Relaxed structures: amorphous SiO2/HfO2 with an oxide layer of 75% Tb and 25% Th

Each slab has the added oxide between SiO2 below and HfO2 above. Learned potentials melted, quenched and relaxed it. DFT then relaxed only its middle, for up to 12 steps.

A slab (Hf24O109Si24Tb6Th2), relaxed in r2SCAN:
165
Lattice="10.5 0 0 0 10.5 0 0 0 29" pbc="T T F"
O 3.696 0.195 5.148
O 1.957 2.213 5.186
O 0.95 10.071 5.235
O 6.264 9.827 5.348
O 7.103 7.134 5.522
O 8.821 9.131 5.531
Si 2.177 0.62 5.608
O 6.562 4.452 5.616
O 9.173 5.46 5.612
O 1.336 4.87 5.702
O 0.394 7.495 5.863
Si 5.102 0.3 6.005
O 3.919 3.954 5.961
Si 7.304 8.705 5.976
Si 10.387 9.056 6.019
O 5.554 1.892 6.125
Si 2.313 3.588 6.052
Si 7.601 5.665 6.059
Si 0.138 5.901 6.213
Si 5.445 3.518 6.419
O 2.238 0.575 7.217
O 4.855 10.169 7.489
O 2.057 3.175 7.6
O 6.982 8.707 7.59
O 10.259 9.547 7.562
O 7.612 5.646 7.681
O 0.058 5.784 7.827
O 5.776 3.847 8.009
Si 1.889 1.726 8.284
O 4.657 7.613 8.394
Si 5.565 8.991 8.355
O 0.335 1.472 8.681
Si 6.919 4.729 8.813
O 1.916 7.287 8.785
Si 10.296 10.442 8.89
Si 0.509 6.561 9.219
O 3.564 5.396 9.331
Si 3.428 7.013 9.273
O 8.697 10.465 9.316
O 2.729 1.675 9.683
O 7.947 3.775 9.682
O 5.626 9.603 9.822
O 6.077 5.488 9.921
O 10.056 7.732 9.869
O 0.715 9.92 10.115
O 4.66 3.253 10.405
Si 4.666 4.85 10.391
O 0.623 5.613 10.545
O 3.643 7.618 10.739
Si 8.393 0.207 10.871
Si 3.578 2.198 10.956
Si 0.04 8.774 11.074
O 8.879 1.691 11.195
Si 8.338 3.233 11.192
Si 5.404 10.106 11.32
O 6.94 0.103 11.629
O 4.484 0.939 11.553
O 6.283 7.23 11.678
O 9.217 9.575 11.71
O 9.613 3.992 11.797
O 4.395 5.478 11.85
Si 10.299 5.437 11.977
Si 4.649 7.351 12.017
O 8.992 6.488 12.118
O 7.156 3.261 12.281
O 0.955 8.31 12.273
O 4.754 9.068 12.329
O 2.969 2.74 12.356
Si 7.517 6.933 12.685
O 0.791 5.402 13.261
O 3.829 7.127 13.42
Tb 3.155 5.018 13.678
O 6.95 5.759 13.687
O 7.531 8.221 13.663
Hf 4.138 1.588 13.872
Tb 2.247 8.68 13.966
Th 7.844 0.015 14.111
O 2.552 0.386 14.208
O 4.931 3.465 14.178
Hf 7.023 3.76 14.24
O 5.565 0.312 14.329
O 9.867 10.388 14.985
O 7.662 2.028 15.096
O 8.772 4.367 15.224
O 2.116 6.745 15.255
Tb 0.078 5.495 15.609
O 9.085 7.16 15.562
Th 6.833 6.963 15.737
O 3.936 1.783 15.894
O 4.09 5.388 15.93
O 4.488 8.105 15.892
Tb 1.681 1.05 16.137
O 1.318 9.181 16.125
O 7.544 9.393 16.098
O 1.22 3.611 16.2
Si 3.441 6.864 16.215
O 6.466 4.388 16.296
Hf 9.691 8.904 16.319
Tb 5.071 10.306 16.583
Tb 8.291 3.108 17.047
Hf 4.738 3.533 16.988
O 0.169 7.23 17.596
O 10.246 1.788 17.74
O 6.217 2.097 17.656
O 3.038 10.318 17.736
O 2.988 7.159 17.762
O 6.832 7.185 17.828
O 2.827 2.488 17.97
O 9.733 4.654 18.085
O 10.125 9.609 18.115
Hf 0.997 3.429 18.215
Hf 1.562 8.784 18.244
O 4.38 4.662 18.584
O 5.728 9.918 18.642
O 1.542 5.039 19.287
Hf 10.234 6.273 19.299
Hf 2.942 1.087 19.428
Hf 6.628 1.087 19.442
Hf 6.754 8.283 19.398
Hf 9.922 0.6 19.47
Hf 3.357 6.064 19.465
O 8.067 10.07 19.582
O 1.401 10.21 19.687
O 8.391 2.116 19.777
O 1.237 2.199 19.932
O 8.551 7.34 19.907
O 4.891 7.448 19.941
O 1.432 7.471 19.889
O 4.792 1.831 19.967
O 3.125 0.89 21.569
O 6.629 0.89 21.569
O 10.128 0.889 21.57
O 3.132 6.141 21.569
O 6.634 6.14 21.566
O 10.129 6.139 21.568
O 3.133 3.417 21.769
O 6.635 3.419 21.766
O 10.132 3.418 21.767
O 3.132 8.669 21.764
O 6.631 8.668 21.761
O 10.132 8.667 21.764
Hf 4.881 7.556 22.049
Hf 8.382 7.556 22.048
Hf 1.381 2.306 22.055
Hf 4.884 2.308 22.054
Hf 8.382 2.305 22.055
Hf 1.382 7.557 22.051
Hf 3.133 4.892 23.156
Hf 6.635 4.895 23.154
Hf 10.132 4.892 23.155
Hf 3.131 10.143 23.154
Hf 6.63 10.14 23.153
Hf 10.13 10.142 23.154
O 1.379 0.937 23.528
O 4.879 0.938 23.526
O 8.38 0.939 23.53
O 1.383 6.187 23.524
O 4.884 6.188 23.523
O 8.382 6.191 23.526
O 1.381 3.745 23.583
O 4.886 3.748 23.58
O 8.383 3.749 23.58
O 1.381 8.997 23.576
O 4.882 8.996 23.577
O 8.379 8.997 23.573

A slab (Hf24O109Si24Tb6Th2), relaxed in r2SCAN:
165
Lattice="10.5 0 0 0 10.5 0 0 0 29" pbc="T T F"
O 8.274 3.358 5.021
O 6.327 1.685 5.102
O 5.627 4.313 5.336
O 10.084 5.055 5.43
O 4.597 10.316 5.462
O 1.891 0.118 5.561
Si 6.782 3.162 5.593
O 0.167 2.249 5.735
Si 9.652 3.538 5.877
O 1.067 7.062 5.883
O 9.02 7.674 5.902
O 9.786 10.264 5.862
Si 5.993 0.391 6.03
O 7.184 9.766 5.964
O 3.271 8.268 6.102
O 3.303 5.57 6.177
Si 10.114 6.482 6.24
Si 3.222 9.884 6.182
Si 0.534 0.724 6.264
Si 8.67 9.215 6.393
Si 4.653 4.762 6.602
Si 2.508 6.942 6.594
O 6.888 3.154 7.221
O 4.352 3.371 7.438
O 9.363 3.619 7.46
O 5.704 0.952 7.554
O 5.41 5.811 7.568
O 3.261 10.345 7.734
O 9.987 6.098 7.832
O 0.81 0.624 7.894
Si 5.638 2.513 8.027
O 8.748 9.251 8.014
O 2.224 7.022 8.187
Si 9.175 4.836 8.499
O 6.569 7.898 8.512
Si 2.168 0.381 8.784
O 7.698 5.417 8.763
Si 6.348 6.304 8.768
Si 7.698 8.878 9.191
O 1.704 9.41 9.469
O 5.957 2.687 9.558
Si 2.013 7.808 9.633
O 2.56 1.583 9.723
O 6.922 10.158 9.845
O 9.896 4.551 9.905
O 2.074 4.185 10.034
O 5.68 6.081 10.232
O 0.932 6.732 10.255
Si 0.816 5.125 10.513
O 8.488 8.204 10.47
Si 2.594 2.818 10.783
O 3.147 7.871 10.825
Si 5.688 2.75 11.138
O 4.111 2.914 11.295
O 4.698 9.869 11.322
Si 6.217 10.357 11.299
O 6.292 1.399 11.775
O 6.372 4.047 11.801
Si 5.645 5.568 11.795
Si 8.648 8.929 11.945
Si 3.408 9.072 11.915
O 9.648 10.145 11.987
O 1.769 2.563 12.121
O 0.59 4.881 12.064
O 2.187 10.022 12.245
O 7.09 9.428 12.328
O 4.169 5.551 12.404
O 6.732 6.334 12.723
Tb 9.102 5.513 12.892
O 8.866 7.841 13.148
Th 0.616 0.929 13.172
O 3.922 8.421 13.387
Th 2.382 4.911 13.749
O 9.733 2.557 13.814
O 0.381 6.366 13.967
Tb 6.664 7.981 14.253
O 8.434 4.957 14.838
Si 3.19 8.271 14.846
O 4.142 3.898 14.877
O 2.134 1.014 15.024
Hf 10.155 7.831 15.048
O 1.67 8.777 14.969
O 6.401 10.084 15.077
O 10 9.961 15.185
O 1.248 3.823 15.274
O 3.236 6.711 15.301
Hf 9.652 3.466 15.59
Tb 6.258 4.264 15.565
O 8.212 7.98 15.795
O 7.698 2.613 15.896
O 4.153 8.993 15.975
O 6.036 6.669 16.054
Si 5.29 10.215 16.249
Tb 8.225 0.558 16.3
Hf 1.195 10.436 16.31
Tb 3.053 2.644 16.41
O 4.713 1.159 16.471
O 10.318 1.594 16.452
O 0.142 6.865 16.643
Hf 4.215 6.501 17.151
O 4.877 4.673 17.425
Hf 7.353 7.646 17.638
O 6.192 9.647 17.562
O 9.476 3.745 17.784
O 1.792 9.056 17.835
O 1.896 1.037 17.864
O 1.751 3.514 18.034
O 9.191 8.492 18.181
O 8.785 0.861 18.426
O 2.563 6.303 18.405
Hf 0.666 7.441 18.413
Hf 0.192 2.125 18.458
O 7.724 5.958 18.615
O 5.388 7.354 18.562
O 4.085 0.43 19.329
Hf 9.033 4.662 19.503
Hf 1.98 4.675 19.571
Tb 5.682 4.913 19.564
O 0.183 5.911 19.587
Hf 5.305 9.443 19.581
Hf 2.217 10.188 19.555
Hf 9.205 9.884 19.665
O 0.401 0.68 19.873
O 7.305 8.949 20.02
O 0.228 3.427 20.114
O 7.355 3.653 20.085
O 3.764 3.902 20.082
O 3.602 8.601 20.14
O 0.41 8.692 20.098
O 2.031 4.718 21.748
O 5.533 4.722 21.749
O 9.024 4.722 21.75
O 2.031 9.967 21.743
O 5.532 9.97 21.744
O 9.023 9.971 21.744
O 2.035 2.192 21.939
O 5.536 2.194 21.944
O 9.034 2.195 21.942
O 2.034 7.441 21.941
O 5.534 7.443 21.945
O 9.033 7.444 21.942
Hf 0.285 3.307 22.23
Hf 3.785 3.307 22.23
Hf 7.284 3.312 22.233
Hf 0.284 8.555 22.226
Hf 3.786 8.556 22.227
Hf 7.283 8.561 22.23
Hf 2.034 0.719 23.326
Hf 5.535 0.721 23.33
Hf 9.033 0.722 23.328
Hf 2.034 5.97 23.33
Hf 5.535 5.971 23.334
Hf 9.033 5.972 23.333
O 0.283 4.676 23.701
O 3.784 4.676 23.703
O 7.282 4.678 23.712
O 0.282 9.926 23.696
O 3.783 9.925 23.698
O 7.282 9.927 23.706
O 0.286 1.867 23.755
O 3.784 1.866 23.756
O 7.285 1.868 23.756
O 0.285 7.118 23.756
O 3.783 7.118 23.758
O 7.285 7.12 23.758

A slab (Hf24O109Si24Tb6Th2), relaxed in r2SCAN:
165
Lattice="10.5 0 0 0 10.5 0 0 0 30" pbc="T T F"
O 10.432 10.447 5.381
O 2.629 0.649 5.481
O 0.204 5.222 5.479
O 7.85 9.579 5.504
O 2.8 4.302 5.598
O 0.784 2.546 5.659
O 5.471 4.987 5.71
O 8.093 5.905 5.67
O 9.876 7.841 5.832
O 6.049 7.687 5.863
O 5.212 10.276 5.878
Si 1.084 0.961 5.962
Si 1.238 4.073 6.06
Si 9.383 9.387 6.074
O 4.524 2.376 6.194
Si 6.55 6.152 6.177
Si 9.622 6.257 6.179
Si 4.026 0.804 6.35
Si 4.257 4.004 6.293
Si 6.425 9.243 6.261
O 1.032 0.646 7.55
O 1.184 4.244 7.672
O 9.28 9.691 7.679
O 6.723 6.075 7.771
O 9.85 6.064 7.798
O 3.598 0.367 7.883
O 4.113 4.438 7.851
O 6.734 9.429 7.864
Si 8.024 10.09 8.627
Si 2.177 0.593 8.672
O 7.815 1.216 8.718
Si 0.467 5.274 8.692
O 5.628 2.714 8.997
O 1.418 6.623 8.978
Si 4.822 4.063 9.261
Si 6.373 6.592 9.28
O 1.795 9.568 9.298
O 5.141 7.582 9.606
O 2.151 1.749 9.764
Si 6.788 1.882 9.799
Si 1.378 8.044 9.816
O 10.299 4.577 9.945
O 5.904 5.129 9.917
O 8.236 9.325 10.011
O 7.752 6.94 10.091
O 6.035 0.602 10.422
O 3.704 3.786 10.386
O 10.428 8.094 10.524
O 2.638 7.746 10.809
Tb 8.41 4.794 10.865
Si 4.223 7.886 10.936
Si 2.927 2.497 10.968
O 7.418 2.768 10.993
Si 8.822 8.089 11.008
O 4.531 9.369 11.525
Si 5.131 0.343 11.707
O 3.888 1.408 11.691
O 1.881 3.063 12.044
O 8.983 6.614 12.122
O 4.649 6.83 12.099
O 8.65 9.113 12.351
O 8.551 4.33 13.01
O 5.95 0.546 13.095
Si 9.027 5.818 13.576
Si 4.419 7.409 13.605
O 9.442 0.863 13.742
Tb 7.218 2.543 13.661
Si 1.889 3.195 13.665
O 3.011 8.252 13.671
Si 9.21 9.685 13.734
O 5.76 8.211 13.981
O 0.369 2.98 14.132
O 0.141 9.098 14.241
O 2.875 2.092 14.33
O 2.446 4.569 14.326
O 10.48 5.849 14.283
O 5.702 3.775 14.431
Tb 2.242 10.283 14.396
O 8.032 6.21 14.772
O 4.217 6.289 14.779
Si 10.065 1.853 14.917
Tb 1.788 6.84 14.953
O 8.164 9.5 14.972
Hf 6.062 9.987 14.957
Hf 4.046 3.784 15.392
O 4.124 10.265 15.439
O 6.683 1.332 15.563
O 8.821 2.633 15.573
O 0.594 1.067 15.939
Tb 6.208 6.507 15.948
O 1.913 9.014 16.136
O 5.669 8.641 16.565
Tb 9.948 9.012 16.564
Th 9.52 5.125 16.838
O 0.531 6.918 16.845
O 3.485 2.608 17.012
O 4.519 4.896 17.036
O 7.287 4.945 17.056
Hf 3.649 9.142 17.142
O 8.24 7.729 17.194
Hf 7.59 1.766 17.308
O 1.333 3.805 17.56
O 8.951 0.267 17.699
Hf 1.685 1.777 17.679
O 3.08 7.254 17.845
O 6.395 0.223 18.018
O 3.033 0.264 18.095
O 8.896 3.205 18.054
Hf 6.899 8.65 18.301
O 6.106 2.725 18.51
Hf 3.181 4.207 18.481
O 6.004 6.844 18.516
Hf 6.38 4.754 18.817
O 10.487 8.89 18.77
O 10.148 5.585 18.914
Hf 1.01 7.123 18.873
O 4.827 9.079 19.102
O 0.371 1.669 19.217
Th 4.889 0.951 19.434
Hf 9.628 0.041 19.628
O 2.989 2.389 19.564
Hf 4.122 7.193 19.642
O 4.575 5.142 19.654
O 2.205 5.622 19.752
Hf 9.46 3.321 19.931
O 2.303 8.486 19.957
O 7.913 9.241 19.975
O 7.905 4.923 20.057
O 8.482 1.594 20.227
O 5.753 7.341 21.237
O 0.593 3.614 21.37
O 0.613 0.038 21.462
O 5.934 3.825 21.517
O 0.701 7.061 21.55
O 6.017 0.189 21.637
O 3.283 3.693 21.639
O 3.205 7.155 21.58
O 3.222 0.037 21.725
Hf 2.382 1.9 21.867
O 8.477 3.393 21.929
Hf 2.175 5.355 21.886
Hf 7.209 8.849 21.873
Hf 2.094 8.851 21.95
Hf 7.418 5.22 22.056
O 8.453 7.245 22.1
O 8.528 10.261 22.525
Hf 7.329 1.698 23.015
Hf 4.692 7.128 22.994
Hf 10.056 3.579 23.113
Hf 4.812 3.829 23.148
Hf 10.289 0.241 23.246
Hf 10.114 6.92 23.151
Hf 4.744 10.441 23.247
O 3.968 1.905 23.317
O 1.053 1.904 23.393
O 6.041 5.657 23.43
O 5.987 8.664 23.443
O 0.862 5.331 23.455
O 3.549 5.446 23.484
O 8.922 5.271 23.574
O 0.46 8.816 23.599
O 3.438 8.788 23.556
O 6.5 3.184 23.935
O 9.14 1.851 23.955
O 6.27 0.632 24.255

A slab (Hf24O109Si24Tb6Th2), relaxed in r2SCAN:
165
Lattice="10.5 0 0 0 10.5 0 0 0 29" pbc="T T F"
O 8.019 7.15 5.189
O 6.321 9.27 5.295
O 5.318 6.712 5.441
O 8.17 0.663 5.644
O 4.869 4.063 5.582
O 5.598 1.404 5.816
O 0.346 6.641 5.836
Si 6.573 7.713 5.767
O 3.066 2.214 5.994
Si 6.651 0.181 6.081
O 2.818 5.676 6.088
O 0.367 1.914 6.232
Si 4.449 5.534 6.182
Si 9.285 6.987 6.228
Si 4.62 2.615 6.314
O 8.524 3.012 6.413
Si 9.27 1.555 6.51
O 1.88 10.378 6.559
Si 1.857 1.486 6.791
Si 1.638 6.504 6.838
O 9.398 8.479 6.88
O 8.886 5.684 7.11
O 2.342 7.92 7.158
O 6.735 7.722 7.387
Si 8.494 4.187 7.526
O 6.513 10.289 7.679
O 9.37 0.597 7.833
O 4.791 5.529 7.777
Si 1.972 9.331 7.793
O 4.869 2.918 7.916
Si 9.541 9.507 8.136
O 7.057 4.287 8.226
O 1.124 5.967 8.305
O 2.27 1.735 8.379
Si 6.81 8.898 8.497
O 9.59 3.572 8.554
Si 5.484 4.293 8.571
O 0.569 9.319 8.629
O 3.149 9.835 8.785
O 8.325 9.042 9.12
O 2.525 3.979 9.375
Si 2.76 0.742 9.55
Si 1.78 5.384 9.631
O 5.76 8.671 9.665
O 4.961 4.096 10.146
Si 9.841 4.028 10.198
O 3.888 1.679 10.31
O 2.882 6.316 10.332
Si 3.525 3.3 10.475
O 0.421 5.229 10.465
O 1.625 0.342 10.602
O 8.499 4.675 10.834
O 6.811 6.652 10.976
Si 5.995 8.024 11.125
O 0.005 2.88 11.156
Si 3.072 7.164 11.685
O 4.521 7.833 11.732
O 1.906 8.271 11.657
O 2.609 3.371 11.851
Si 7.804 5.715 11.883
Si 1.773 9.91 11.939
O 6.636 9.135 12.088
Si 1.014 3.221 12.449
O 3.145 10.405 12.629
Tb 5.274 0.357 12.664
O 0.385 9.948 12.71
O 6.811 4.773 12.758
O 8.683 6.719 12.808
O 2.969 6.25 13.018
O 0.583 4.61 13.216
O 5.463 2.454 13.401
O 0.831 2.154 13.668
Si 6.422 3.696 13.87
O 7.44 0.386 14.001
Th 0.287 7.009 14.07
Tb 7.632 8.617 14.062
O 7.799 3.039 14.479
Tb 0.532 0.038 14.711
Hf 3.542 5.403 14.713
O 4.853 10.251 14.693
O 1.87 8.661 14.763
O 9.632 8.704 14.851
O 2.841 3.582 15.043
O 5.48 4.455 14.994
Si 7.754 1.506 15.104
O 6.307 7.33 15.082
Tb 0.563 3.833 15.329
Tb 4.277 1.991 15.437
O 1.758 5.8 15.45
O 9.689 5.704 15.644
Hf 3.551 9.119 15.613
O 9.225 1.217 15.829
O 2.518 0.6 15.92
O 3.897 7.044 16.102
O 6.525 1.594 16.199
Th 6.118 6.179 16.876
O 4.234 4.675 17.517
O 7.795 4.696 17.538
O 7.995 7.352 17.451
O 0.691 4.554 17.572
O 0.578 7.277 17.609
O 3.893 9.63 17.557
O 0.701 9.929 17.624
O 4.303 1.772 17.688
Hf 9.512 6.01 17.666
Tb 2.404 6.053 17.66
O 7.684 9.991 17.682
Hf 9.473 0.573 17.849
Hf 2.377 0.771 18.029
O 0.51 1.925 18.028
Hf 6.247 0.975 18.16
O 8.149 1.936 18.52
O 5.804 7.614 18.821
Hf 7.716 8.527 19.112
Hf 4.242 3.525 19.157
Hf 0.66 8.547 19.179
Hf 0.872 3.523 19.264
Hf 7.577 3.743 19.268
O 2.564 7.585 19.251
Hf 4.203 8.699 19.305
O 2.554 2.333 19.362
O 5.947 2.427 19.476
O 9.423 7.448 19.493
O 9.493 4.589 19.618
O 9.474 10.034 19.637
O 2.445 4.813 19.657
O 5.931 4.887 19.696
O 2.442 10.105 19.694
O 5.896 10.089 19.657
O 0.7 3.659 21.347
O 4.195 3.66 21.35
O 7.705 3.663 21.349
O 0.695 8.91 21.342
O 4.205 8.911 21.343
O 7.7 8.912 21.342
O 0.704 0.938 21.53
O 4.198 0.939 21.535
O 7.701 0.938 21.535
O 0.701 6.184 21.54
O 4.2 6.186 21.537
O 7.698 6.187 21.538
Hf 2.45 5.067 21.832
Hf 5.949 5.071 21.829
Hf 9.449 5.068 21.832
Hf 2.45 10.321 21.821
Hf 5.95 10.321 21.823
Hf 9.452 10.319 21.822
Hf 0.702 2.403 22.928
Hf 4.199 2.403 22.93
Hf 7.703 2.404 22.928
Hf 0.7 7.654 22.927
Hf 4.201 7.655 22.926
Hf 7.7 7.658 22.927
O 9.454 1.254 23.349
O 2.446 3.694 23.306
O 5.95 3.697 23.3
O 9.454 3.696 23.306
O 2.448 8.944 23.289
O 9.449 8.948 23.297
O 5.952 8.95 23.298
O 2.45 1.251 23.355
O 5.95 1.257 23.351
O 2.452 6.504 23.358
O 5.949 6.507 23.355
O 9.448 6.506 23.355

A slab (Hf24O109Si24Tb6Th2), relaxed in r2SCAN:
165
Lattice="10.5 0 0 0 10.5 0 0 0 29" pbc="T T F"
O 5.676 0.878 5.045
O 5.989 3.707 5.177
O 4.788 8.552 5.261
O 7.83 5.786 5.453
O 5.156 6.067 5.808
Si 5.959 2.256 5.928
O -0.001 6.681 5.9
O 2.629 6.923 5.94
Si 5.198 10.013 5.864
Si 6.423 5.077 5.954
Si 4.192 7.309 6.167
O 2.158 2.069 6.322
O 1.403 4.589 6.317
Si 8.938 6.659 6.308
O 8.448 8.192 6.301
O 8.978 0.225 6.536
O 3.774 10.405 6.534
O 7.445 2.252 6.551
Si 1.363 6.176 6.64
O 10.113 2.678 6.843
O 6.44 9.789 6.886
O 4.737 2.256 7.028
Si 1.163 3.161 7.003
Si 3.377 1.341 7.117
Si 8.837 1.728 7.148
Si 8.029 9.513 7.093
O 6.666 4.734 7.548
O 8.926 6.031 7.818
O 4.245 7.67 7.765
O 1.363 6.406 8.268
O 6.693 7.176 8.389
Si 7.486 5.762 8.502
O 2.813 1.052 8.615
O 1.645 3.34 8.559
O 8.263 9.516 8.704
O 8.643 1.626 8.756
Si 5.213 7.354 9.005
Si 2.204 2.197 9.588
Si 1.384 7.036 9.754
O 5.743 8.761 9.845
O 4.876 6.11 9.919
Si 7.31 9.222 10.001
Si 7.777 1.692 10.132
O 6.29 2.416 10.122
O 7.705 5.554 10.129
O 2.773 7.853 10.149
O 0.208 8.037 10.097
O 3.534 2.577 10.435
O 0.946 1.749 10.525
O 7.548 0.18 10.724
O 1.45 5.677 10.734
O 8.203 8.147 10.909
O 8.794 2.563 11.034
Si 4.983 2.313 11.113
Si 8.248 6.549 11.339
Si 10.278 2.222 11.616
Si 2.954 8.293 11.704
O 3.577 9.762 11.84
O 9.641 5.989 11.884
Tb 10.339 9.281 11.882
Si 0.586 5.255 12.014
Tb 5.29 5.724 11.964
O 5.222 1.072 12.063
O 4.932 3.538 12.211
O 0.297 3.65 12.214
O 3.908 7.247 12.508
O 10.093 0.993 12.623
O 7.215 6.55 12.593
O 1.605 8.241 12.572
O 6.035 9.139 12.749
Si 4.822 10.188 12.808
O 1.227 5.536 13.469
O 9.427 8.357 13.575
Si 4.354 3.409 13.836
Hf 7.428 8.369 14.014
O 3.008 2.61 14.124
O 4.33 5.018 14.069
O 8.707 2.921 14.269
O 4.336 10.471 14.345
Tb 2.862 6.728 14.353
O 7.71 10.36 14.435
O 5.646 2.733 14.538
O 0.54 10.44 14.706
Hf 9.266 1.069 14.943
Tb 10.261 4.374 14.85
O 8.041 5.297 15.27
O 5.915 8.195 15.318
O 1.861 8.28 15.445
Hf 7.157 3.551 15.487
Hf 10.333 8.657 15.502
Th 2.392 0.91 15.642
Tb 6.005 0.302 15.928
O 0.472 2.473 15.903
O 8.416 7.943 15.897
O 0.074 6.226 16.01
O 7.737 1.801 16.331
O 4.006 7.145 16.601
O 9.41 10.28 16.576
O 4.26 1.535 16.672
Si 5.523 7.731 16.831
Hf 8.796 6.293 16.947
O 6.162 3.7 17.334
O 9.175 4.048 17.342
Hf 2.251 7.928 17.422
O 0.276 8.365 17.498
O 6.454 6.656 17.617
O 5.688 9.221 17.601
O 2.916 9.719 17.619
O 2.573 3.598 17.852
Hf 0.421 2.811 18.03
O 1.408 1.115 18.148
Hf 4.512 2.777 18.253
Hf 7.807 2.854 18.431
O 6.401 1.388 18.616
O 9.396 1.679 18.78
O 8.834 6.973 18.811
Th 9.443 9.666 18.786
O 2.286 6.627 18.88
Hf 2.479 0.002 19.462
O 4.066 1.255 19.505
Hf 2.413 4.849 19.505
Hf 5.698 10.225 19.479
O 0.708 3.84 19.786
Tb 7.04 6.341 19.761
O 4.218 4.063 19.874
O 7.528 4.139 19.875
O 7.399 9.159 19.894
O 0.802 9.393 19.934
O 4.062 9.172 19.97
O 5.875 0.001 21.59
O 9.368 0.003 21.59
O 2.376 5.247 21.588
O 5.874 5.251 21.588
O 9.367 5.252 21.589
O 2.375 10.498 21.589
O 2.38 2.722 21.78
O 5.88 2.724 21.786
O 9.379 2.726 21.786
O 2.381 7.972 21.781
O 5.881 7.975 21.786
O 9.379 7.976 21.786
Hf 0.63 3.838 22.072
Hf 4.13 3.839 22.073
Hf 7.628 3.841 22.075
Hf 0.63 9.088 22.073
Hf 4.131 9.089 22.074
Hf 7.629 9.092 22.077
Hf 2.38 1.252 23.172
Hf 5.88 1.254 23.175
Hf 9.379 1.255 23.175
Hf 2.38 6.502 23.171
Hf 5.88 6.502 23.174
Hf 9.379 6.505 23.174
O 0.626 5.209 23.54
O 4.129 5.208 23.544
O 7.625 5.211 23.547
O 0.626 10.459 23.542
O 4.13 10.459 23.545
O 7.625 10.462 23.55
O 0.632 2.4 23.599
O 4.128 2.401 23.599
O 7.631 2.404 23.601
O 0.632 7.65 23.598
O 4.129 7.65 23.6
O 7.631 7.653 23.602
